Relaxed crystal structures

Co2CuGe3 (P4/mmm), relaxed in r2SCAN:
{"group": "P4/mmm", "cell": {"a": 2.821, "c": 9.877}, "sites": [["Co", "2g", 0, 0, 0.3554], ["Cu", "1a", 0, 0, 0], ["Ge", "1d", 0.5, 0.5, 0.5], ["Ge", "2h", 0.5, 0.5, 0.1935]]}

Co2CuGe3 (Pnma), relaxed in r2SCAN:
{"group": "Pnma", "cell": {"a": 15.709, "b": 3.454, "c": 5.977}, "sites": [["Cu", "4c", 0.0028, 0.25, 0.1974], ["Co", "4c", 0.3349, 0.25, 0.1942], ["Co", "4c", 0.6677, 0.25, 0.2049], ["Ge", "4c", 0.0728, 0.25, 0.5808], ["Ge", "4c", 0.3883, 0.25, 0.5757], ["Ge", "4c", 0.7319, 0.25, 0.5879]]}

Co2CuGe3 (Cmmm), relaxed in r2SCAN:
{"group": "Cmmm", "cell": {"a": 5.101, "b": 8.369, "c": 3.946}, "sites": [["Ge", "2a", 0, 0, 0], ["Cu", "2b", 0.5, 0, 0], ["Co", "4e", 0.25, 0.25, 0], ["Ge", "4j", 0, 0.3193, 0.5]]}

Co2CuGe3 (P21), relaxed in r2SCAN:
{"group": "P2_1", "cell": {"a": 4.672, "b": 14.25, "c": 4.679, "beta": 90.98}, "sites": [["Co", "2a", 0.0656, 0, 0.4234], ["Co", "2a", 0.1991, 0.6659, 0.3494], ["Co", "2a", 0.3069, 0.9084, 0.8933], ["Co", "2a", 0.4307, 0.5748, 0.8598], ["Cu", "2a", 0.2046, 0.3499, 0.3334], ["Cu", "2a", 0.2915, 0.2219, 0.9264], ["Ge", "2a", 0.0749, 0.0563, 0.9419], ["Ge", "2a", 0.2065, 0.735, 0.8782], ["Ge", "2a", 0.245, 0.4053, 0.8541], ["Ge", "2a", 0.2676, 0.1706, 0.4372], ["Ge", "2a", 0.2888, 0.8386, 0.4054], ["Ge", "2a", 0.4238, 0.5165, 0.3803]]}

Co2CuGe3 (P21/c), relaxed in r2SCAN:
{"group": "P2_1/c", "cell": {"a": 30.192, "b": 6.19, "c": 5.324, "beta": 89.75}, "sites": [["Co", "4e", 0.0261, 0.2016, 0.0019], ["Co", "4e", 0.0783, 0.7984, 0.9955], ["Co", "4e", 0.1303, 0.2015, -0.0006], ["Co", "4e", 0.1824, 0.7984, 0.9932], ["Co", "4e", 0.235, 0.2021, -0.0024], ["Co", "4e", 0.286, 0.8019, 0.9862], ["Cu", "4e", 0.3419, 0.2047, -0.0101], ["Cu", "4e", 0.4088, 0.7435, 1.0077], ["Cu", "4e", 0.4691, 0.2931, -0.0044], ["Ge", "4e", 0.0261, 0.5657, 0.1948], ["Ge", "4e", 0.0782, 0.4346, 0.8028], ["Ge", "4e", 0.1305, 0.5656, 0.1923], ["Ge", "4e", 0.1826, 0.4335, 0.8003], ["Ge", "4e", 0.2348, 0.5647, 0.189], ["Ge", "4e", 0.2867, 0.4419, 0.8012], ["Ge", "4e", 0.3425, 0.5977, 0.1906], ["Ge", "4e", 0.4053, 0.4062, 0.7464], ["Ge", "4e", 0.4706, 0.5806, 0.3075]]}

Co2CuGe3 (P21/c), relaxed in r2SCAN:
{"group": "P2_1/c", "cell": {"a": 6.302, "b": 5.971, "c": 8.613, "beta": 95.77}, "sites": [["Co", "4e", 0.0776, 0.1962, 0.0907], ["Co", "4e", 0.418, 0.2007, 0.411], ["Cu", "4e", 0.7456, 0.1869, 0.7525], ["Ge", "4e", 0.9535, 0.5846, 0.1386], ["Ge", "4e", 0.2892, 0.5682, 0.4786], ["Ge", "4e", 0.6264, 0.5854, 0.8232]]}

Co2CuGe3 (C2/m), relaxed in r2SCAN:
{"group": "C2/m", "cell": {"a": 11.766, "b": 3.799, "c": 14.74, "beta": 100.72}, "sites": [["Cu", "2a", 0, 0, 0], ["Cu", "2c", 0, 0, 0.5], ["Co", "4i", -0.0125, 0, 0.1635], ["Co", "4i", -0.0137, 0, 0.3333], ["Co", "4i", 0.1942, 0, 0.1136], ["Co", "4i", 0.1922, 0, 0.439], ["Cu", "4i", 0.2096, 0, 0.776], ["Ge", "4i", 0.169, 0, 0.274], ["Ge", "4i", 0.1946, 0, 0.6032], ["Ge", "4i", 0.1955, 0, 0.9446], ["Ge", "4i", 0.5677, 0, 0.1024], ["Ge", "4i", 0.5657, 0, 0.4203], ["Ge", "4i", 0.5697, 0, 0.7625]]}

Co2CuGe3 (P212121), relaxed in r2SCAN:
{"group": "P2_12_12_1", "cell": {"a": 5.339, "b": 10.118, "c": 5.98}, "sites": [["Cu", "4a", 0.0038, 0.0863, 0.9361], ["Co", "4a", 0.0021, 0.4198, 0.9511], ["Co", "4a", 0.0049, 0.7444, 0.9467], ["Ge", "4a", 0.199, 0.088, 0.3329], ["Ge", "4a", 0.1798, 0.412, 0.3332], ["Ge", "4a", 0.1912, 0.749, 0.3194]]}

Co2CuGe3 (Pnma), relaxed in r2SCAN:
{"group": "Pnma", "cell": {"a": 5.285, "b": 10.23, "c": 5.971}, "sites": [["Cu", "4c", 0.0007, 0.25, 0.1917], ["Co", "8d", 0.0051, 0.5799, 0.1985], ["Ge", "4c", 0.1921, 0.25, 0.606], ["Ge", "8d", 0.1914, 0.5764, 0.5695]]}

Co2CuGe3 (P63/mcm), relaxed in r2SCAN:
{"group": "P6_3/mcm", "cell": {"a": 6.256, "c": 4.964}, "sites": [["Co", "4d", "1/3", "2/3", 0], ["Cu", "2b", 0, 0, 0], ["Ge", "6g", 0.357, 0, 0.25]]}

Co2CuGe3 (Pnma), relaxed in r2SCAN:
{"group": "Pnma", "cell": {"a": 5.274, "b": 3.417, "c": 17.932}, "sites": [["Cu", "4c", 0.0028, 0.25, 0.2296], ["Co", "4c", 0.0034, 0.25, 0.5641], ["Co", "4c", 0.0015, 0.25, 0.9004], ["Ge", "4c", 0.1986, 0.25, 0.3706], ["Ge", "4c", 0.1779, 0.25, 0.6859], ["Ge", "4c", 0.191, 0.25, 0.0269]]}

Co2CuGe3 (Pmc21), relaxed in r2SCAN:
{"group": "Pmc2_1", "cell": {"a": 30.149, "b": 6.015, "c": 5.368}, "sites": [["Co", "2a", 0, 0.9478, 0.003], ["Co", "4c", 0.0527, 0.5521, 0.9948], ["Co", "4c", 0.1051, 0.9487, 0.0022], ["Co", "4c", 0.1588, 0.552, 0.9945], ["Cu", "4c", 0.2158, 0.941, -0.0017], ["Co", "4c", 0.2731, 0.559, 0.9939], ["Cu", "4c", 0.3287, 0.9405, 0], ["Co", "4c", 0.3861, 0.5582, 0.9948], ["Cu", "4c", 0.4431, 0.9402, -0.0003], ["Co", "2b", 0.5, 0.558, 0.9942], ["Ge", "2a", 0, 0.3188, 0.1919], ["Ge", "4c", 0.0527, 0.1818, 0.8064], ["Ge", "4c", 0.1061, 0.3188, 0.1931], ["Ge", "4c", 0.1576, 0.1816, 0.8072], ["Ge", "4c", 0.216, 0.3542, 0.1924], ["Ge", "4c", 0.2719, 0.1897, 0.8186], ["Ge", "4c", 0.3295, 0.3512, 0.1909], ["Ge", "4c", 0.386, 0.1874, 0.8181], ["Ge", "4c", 0.443, 0.353, 0.1918], ["Ge", "2b", 0.5, 0.1883, 0.8185]]}

Co2CuGe3 (C2/m), relaxed in r2SCAN:
{"group": "C2/m", "cell": {"a": 11.684, "b": 3.783, "c": 14.94, "beta": 100.53}, "sites": [["Co", "2a", 0, 0, 0], ["Co", "2c", 0, 0, 0.5], ["Co", "4i", 0.0023, 0, 0.1675], ["Co", "4i", 0.0055, 0, 0.3332], ["Cu", "4i", 0.2013, 0, 0.1078], ["Cu", "4i", 0.2029, 0, 0.4467], ["Co", "4i", 0.1984, 0, 0.7765], ["Ge", "4i", 0.1866, 0, 0.2732], ["Ge", "4i", 0.1803, 0, 0.6134], ["Ge", "4i", 0.179, 0, 0.9371], ["Ge", "4i", 0.5555, 0, 0.0941], ["Ge", "4i", 0.5523, 0, 0.4238], ["Ge", "4i", 0.5655, 0, 0.7602]]}

CoGe (C2/m), no spin, relaxed in r2SCAN:
{"group": "C2/m", "cell": {"a": 11.609, "b": 3.715, "c": 4.873, "beta": 99.31}, "sites": [["Co", "2a", 0, 0, 0], ["Co", "2c", 0, 0, 0.5], ["Co", "4i", 0.1954, 0, 0.3252], ["Ge", "4i", 0.1838, 0, 0.8178], ["Ge", "4i", 0.5688, 0, 0.2802]]}

Co2CuGe3 (P63cm), relaxed in r2SCAN:
{"group": "P6_3cm", "cell": {"a": 12.044, "c": 5.238}, "sites": [["Cu", "2a", 0, 0, 0], ["Cu", "6c", 0.5258, 0, 0.0147], ["Co", "4b", "1/3", "2/3", 0.0077], ["Co", "12d", 0.1888, 0.3301, 0.0154], ["Ge", "6c", 0.1758, 0, 0.2303], ["Ge", "6c", 0.6767, 0, 0.3367], ["Ge", "12d", 0.1761, 0.4963, 0.2344]]}

Co2CuGe3 (P21/c), relaxed in r2SCAN:
{"group": "P2_1/c", "cell": {"a": 9.053, "b": 5.296, "c": 6.88, "beta": 101.61}, "sites": [["Co", "4e", 0.1443, 0.0024, 0.9491], ["Cu", "4e", 0.4835, 0.007, 0.2908], ["Co", "4e", 0.8169, 0.0038, 0.6158], ["Ge", "4e", 0.2581, 0.1932, 0.693], ["Ge", "4e", 0.6242, 0.1845, 0.0343], ["Ge", "4e", 0.9438, 0.195, 0.3625]]}

Co2CuGe3 (P21/c), relaxed in r2SCAN:
{"group": "P2_1/c", "cell": {"a": 5.897, "b": 5.233, "c": 11.949, "beta": 119.1}, "sites": [["Co", "4e", 0.038, 0.0066, 0.237], ["Co", "4e", 0.3918, 0.0082, 0.5893], ["Cu", "4e", 0.2653, 0.5056, 0.5757], ["Ge", "4e", 0.0034, 0.664, 0.9118], ["Ge", "4e", 0.3185, 0.2231, 0.9114], ["Ge", "4e", 0.3277, 0.6935, 0.2505]]}
